Relaxed structures from a DFT study of Ge on La's site next to a vacancy of La in La2O3 (P-3m1)

They can include metastable forms and reference structures, such as a clean host or a free molecule. Learned potentials proposed many of the starting structures, and made any amorphous part.

A periodic cell (GeLa46O72, charge -2), relaxed in HSE06:
119
Lattice="0 13.5758 0 11.757 -6.7879 0 0 -6.7879 -12.2783" pbc="T T T"
Ge 1.891 -5.624 -11.529
O 5.886 -7.91 -11.439
O 7.808 -4.555 -11.366
O 11.75 -4.536 -11.373
O 9.784 -1.2 -11.368
O 1.984 -1.087 -11.392
O 5.876 -1.115 -11.366
O 3.918 2.32 -11.38
O 9.813 -7.963 -11.308
O 3.435 -4.76 -11.274
O 7.869 2.263 -11.312
O 1.938 6.188 -11.26
O 0.483 -4.823 -10.862
La 0.079 -2.328 -10.782
La 9.865 1.073 -10.763
La 7.823 -9.051 -10.716
La 5.781 -5.68 -10.701
La 9.793 -5.675 -10.726
La 3.867 -2.275 -10.676
La 7.818 -2.282 -10.735
La 1.964 1.155 -10.742
La 5.876 1.157 -10.737
La -0.001 4.558 -10.665
La 3.911 4.638 -10.701
O 9.913 -10.285 -9.277
O 5.721 -3.474 -9.343
O 5.828 3.447 -9.261
O 1.946 3.561 -9.315
O 4.265 -6.937 -9.157
O 7.809 -6.766 -9.198
O 9.836 -3.441 -9.196
O 0.006 0.025 -9.189
O 3.922 0.015 -9.227
O 7.858 -0.017 -9.211
O 2.076 -3.013 -9.083
O 11.526 -0.325 -9.021
La 3.897 -4.508 -7.751
La 0.025 9.026 -7.826
La 9.827 -7.926 -7.708
La 7.842 -4.581 -7.657
La 9.802 -1.157 -7.655
La 1.963 -1.112 -7.695
La 5.879 -1.102 -7.69
La 7.896 2.235 -7.724
La 3.942 2.296 -7.698
La 1.888 5.657 -7.72
La 5.885 5.67 -7.691
La 11.713 -4.537 -7.649
O 11.738 -9.083 -7.069
O 7.771 -2.326 -7.067
O 5.904 1.16 -7.085
O 7.891 4.479 -7.096
O 1.971 7.919 -7.133
O 9.799 -5.674 -6.989
O 5.866 -5.613 -7.002
O 3.975 -2.258 -7.015
O 9.819 1.149 -7.036
O 1.96 1.23 -7.037
O 3.886 4.527 -7.043
O 0.002 4.449 -6.917
O 9.767 -7.925 -5.294
O 3.89 -4.526 -5.272
O 1.978 -1.094 -5.259
O 5.864 -1.079 -5.276
O 3.945 2.25 -5.288
O 7.863 2.26 -5.27
O 1.914 5.699 -5.284
O 0.025 8.99 -5.307
O 7.836 -4.572 -5.229
O 11.738 -4.56 -5.156
O 9.789 -1.117 -5.214
O 5.941 5.677 -5.247
La 11.747 -9.075 -4.64
La 5.854 -5.65 -4.584
La 3.933 -2.258 -4.625
La 7.828 -2.289 -4.575
La 9.836 1.142 -4.599
La 1.973 1.168 -4.591
La 5.902 1.151 -4.607
La 7.858 4.519 -4.605
La 3.904 4.56 -4.63
La 1.951 7.916 -4.615
La 9.801 -5.687 -4.49
La 11.754 -2.29 -4.506
O 11.701 -7.184 -3.163
O 9.502 -3.245 -3.15
O 2.257 3.569 -3.217
O 5.769 -3.307 -3.083
O 3.872 0.064 -3.082
O 9.841 3.331 -3.079
O 5.876 3.379 -3.067
O 0.018 6.773 -3.062
O 3.972 6.79 -3.082
O 1.942 10.201 -3.067
O 7.684 0.058 -3.011
O 7.9 6.767 -3.048
La 1.869 -1.104 -1.701
La 3.851 2.313 -1.684
La 7.949 -4.53 -1.502
La 9.838 -1.221 -1.507
La 5.855 -1.101 -1.548
La 7.799 2.225 -1.524
La 11.748 2.257 -1.523
La 1.947 5.615 -1.54
La 5.883 5.664 -1.525
La 9.844 5.678 -1.528
La 3.918 9.109 -1.532
O 1.879 1.17 -1.02
O 3.81 -2.184 -0.852
O 9.785 1.095 -0.879
O 7.828 4.504 -0.887
O 1.975 7.932 -0.9
O 5.892 7.95 -0.893
O 9.717 -5.744 -0.777
O 7.814 -2.258 -0.836
O 5.756 1.2 -0.835
O 3.949 4.464 -0.808
O 0.027 4.629 -0.804
O 0.087 11.312 -0.785

A periodic cell (GeLa46O72, charge -2), relaxed in DD-r2SCAN (22.5% exact exchange):
119
Lattice="0 13.59 0 11.7693 -6.795 0 0 -6.795 -12.2225" pbc="T T T"
Ge 1.898 -5.634 -11.462
O 5.888 -7.922 -11.378
O 9.824 -7.969 -11.256
O 7.816 -4.562 -11.311
O 11.762 -4.538 -11.316
O 9.799 -1.199 -11.319
O 1.99 -1.096 -11.337
O 5.88 -1.122 -11.305
O 3.923 2.318 -11.318
O 7.878 2.261 -11.258
O 3.436 -4.777 -11.207
O 1.942 6.2 -11.197
O 0.497 -4.836 -10.799
La 7.835 -9.063 -10.659
La 9.804 -5.682 -10.673
La 0.078 -2.335 -10.731
La 7.832 -2.285 -10.675
La 1.964 1.15 -10.682
La 9.885 1.076 -10.716
La 5.886 1.154 -10.679
La 5.792 -5.689 -10.647
La 3.871 -2.285 -10.622
La 0 4.564 -10.615
La 3.913 4.636 -10.645
O 5.744 -3.477 -9.29
O 1.948 3.547 -9.265
O 9.919 -10.288 -9.245
O 7.811 -6.776 -9.162
O 9.842 -3.432 -9.16
O 0.012 0.015 -9.157
O 3.92 0.005 -9.18
O 7.87 -0.021 -9.173
O 5.838 3.447 -9.214
O 4.245 -6.941 -9.097
O 2.067 -3.037 -9.036
O 11.54 -0.305 -8.984
La 0.035 9.029 -7.807
La 9.839 -7.934 -7.68
La 3.899 -4.527 -7.721
La 1.965 -1.117 -7.66
La 5.882 -1.113 -7.664
La 7.903 2.236 -7.697
La 3.941 2.291 -7.667
La 1.899 5.668 -7.691
La 5.892 5.671 -7.655
La 7.848 -4.584 -7.629
La 11.731 -4.536 -7.623
La 9.813 -1.156 -7.622
O 5.91 1.155 -7.058
O 7.902 4.483 -7.067
O 1.972 7.924 -7.091
O 11.749 -9.095 -7.041
O 9.811 -5.679 -6.971
O 5.875 -5.624 -6.972
O 3.978 -2.268 -6.987
O 7.781 -2.327 -7.035
O 1.958 1.224 -7.006
O 9.828 1.152 -7.009
O 3.892 4.524 -7.013
O 0.006 4.457 -6.894
O 9.778 -7.93 -5.265
O 3.946 2.244 -5.254
O 1.92 5.701 -5.252
O 0.025 8.999 -5.277
O 7.846 -4.578 -5.202
O 3.898 -4.537 -5.238
O 1.982 -1.101 -5.228
O 5.868 -1.085 -5.246
O 9.802 -1.119 -5.185
O 7.868 2.26 -5.24
O 5.945 5.678 -5.217
O 11.75 -4.563 -5.141
La 11.758 -9.088 -4.619
La 5.868 -5.658 -4.554
La 3.935 -2.267 -4.598
La 7.837 -2.29 -4.551
La 5.906 1.148 -4.584
La 9.845 1.14 -4.574
La 1.961 1.166 -4.554
La 7.869 4.523 -4.577
La 3.909 4.558 -4.605
La 1.951 7.921 -4.583
La 9.819 -5.686 -4.461
La -0.001 4.496 -4.474
O 11.727 -7.169 -3.161
O 2.245 3.559 -3.203
O 5.789 -3.323 -3.06
O 9.528 -3.258 -3.144
O 3.881 0.052 -3.056
O 9.847 3.348 -3.061
O 5.881 3.382 -3.05
O 3.97 6.788 -3.053
O 1.944 10.206 -3.051
O 7.709 0.047 -3
O 0.018 6.786 -3.044
O 7.894 6.771 -3.032
La 1.877 -1.102 -1.693
La 3.855 2.308 -1.675
La 7.951 -4.536 -1.503
La 9.846 -1.219 -1.51
La 5.861 -1.108 -1.545
La 7.81 2.23 -1.522
La 11.764 2.258 -1.522
La 1.952 5.618 -1.539
La 5.889 5.665 -1.522
La 9.854 5.681 -1.529
La 3.922 9.109 -1.526
O 1.882 1.17 -1.001
O 9.796 1.099 -0.879
O 7.839 4.508 -0.884
O 1.976 7.936 -0.895
O 5.897 7.953 -0.888
O 9.732 -5.748 -0.788
O 7.822 -2.261 -0.836
O 3.814 -2.192 -0.847
O 5.764 1.198 -0.832
O 3.953 4.459 -0.803
O 0.026 4.629 -0.81
O 0.09 11.326 -0.787

A periodic cell (GeLa46O72, charge -2), relaxed in r2SCAN:
119
Lattice="0 13.632 0 11.8057 -6.816 0 0 -6.816 -12.2535" pbc="T T T"
Ge 1.902 -5.651 -11.487
O 5.906 -7.946 -11.408
O 1.995 -1.101 -11.366
O 9.853 -7.992 -11.288
O 7.84 -4.576 -11.34
O 11.798 -4.552 -11.345
O 9.829 -1.201 -11.348
O 5.898 -1.125 -11.335
O 3.935 2.325 -11.347
O 7.902 2.267 -11.29
O 3.453 -4.787 -11.232
O 1.948 6.211 -11.221
O 0.491 -4.847 -10.816
La 0.076 -2.337 -10.758
La 7.859 -9.092 -10.685
La 5.812 -5.707 -10.672
La 9.835 -5.698 -10.699
La 7.855 -2.292 -10.7
La 9.91 1.08 -10.743
La 1.97 1.154 -10.706
La 5.903 1.157 -10.704
La 3.926 4.649 -10.671
La 3.885 -2.291 -10.648
La 0 4.576 -10.64
O 9.946 -10.318 -9.269
O 5.764 -3.486 -9.315
O 1.953 3.554 -9.29
O 7.834 -6.798 -9.186
O 9.873 -3.442 -9.185
O 0.011 0.013 -9.183
O 3.932 0.005 -9.203
O 7.896 -0.019 -9.198
O 5.857 3.459 -9.24
O 4.261 -6.963 -9.121
O 2.078 -3.046 -9.055
O 11.579 -0.31 -9.002
La 0.036 9.057 -7.83
La 9.869 -7.959 -7.701
La 7.872 -4.598 -7.65
La 3.911 -4.54 -7.744
La 1.973 -1.121 -7.681
La 5.901 -1.115 -7.684
La 7.928 2.243 -7.717
La 3.953 2.297 -7.688
La 1.904 5.684 -7.713
La 5.911 5.688 -7.675
La 11.767 -4.551 -7.644
La 9.844 -1.159 -7.643
O 11.785 -9.124 -7.06
O 7.806 -2.334 -7.052
O 5.929 1.159 -7.076
O 7.926 4.497 -7.082
O 1.978 7.948 -7.112
O 9.841 -5.696 -6.989
O 5.893 -5.641 -6.989
O 3.993 -2.276 -7.004
O 1.964 1.227 -7.022
O 9.86 1.157 -7.027
O 3.903 4.537 -7.031
O 0.005 4.469 -6.909
O 9.808 -7.953 -5.278
O 3.91 -4.551 -5.252
O 5.887 -1.088 -5.258
O 3.959 2.25 -5.267
O 7.894 2.267 -5.252
O 1.925 5.718 -5.267
O 0.026 9.028 -5.291
O 7.87 -4.593 -5.215
O 11.786 -4.578 -5.153
O 1.99 -1.105 -5.24
O 9.833 -1.121 -5.197
O 5.963 5.696 -5.229
La 11.794 -9.116 -4.629
La 5.885 -5.676 -4.564
La 3.948 -2.276 -4.607
La 7.862 -2.297 -4.56
La 9.877 1.145 -4.584
La 1.967 1.169 -4.563
La 5.925 1.153 -4.593
La 7.894 4.538 -4.586
La 3.92 4.572 -4.614
La 1.957 7.945 -4.594
La 9.849 -5.703 -4.47
La -0.001 4.509 -4.483
O 11.764 -7.19 -3.169
O 9.56 -3.27 -3.156
O 2.25 3.569 -3.214
O 5.808 -3.335 -3.069
O 3.892 0.054 -3.06
O 5.9 3.391 -3.057
O 9.879 3.361 -3.069
O 0.02 6.809 -3.051
O 3.979 6.808 -3.06
O 1.95 10.236 -3.057
O 7.734 0.047 -3.005
O 7.92 6.792 -3.04
La 1.884 -1.106 -1.697
La 3.867 2.313 -1.679
La 5.879 -1.11 -1.551
La 7.974 -4.55 -1.509
La 9.875 -1.221 -1.516
La 7.834 2.237 -1.528
La 11.801 2.266 -1.528
La 1.958 5.637 -1.544
La 5.907 5.682 -1.529
La 9.885 5.698 -1.535
La 3.933 9.137 -1.532
O 1.88 1.178 -1.008
O 9.827 1.104 -0.883
O 7.863 4.522 -0.886
O 1.982 7.961 -0.895
O 5.915 7.977 -0.891
O 9.767 -5.763 -0.792
O 7.847 -2.269 -0.841
O 3.826 -2.199 -0.85
O 5.783 1.202 -0.835
O 3.965 4.473 -0.808
O 0.025 4.64 -0.815
O 0.09 11.361 -0.79
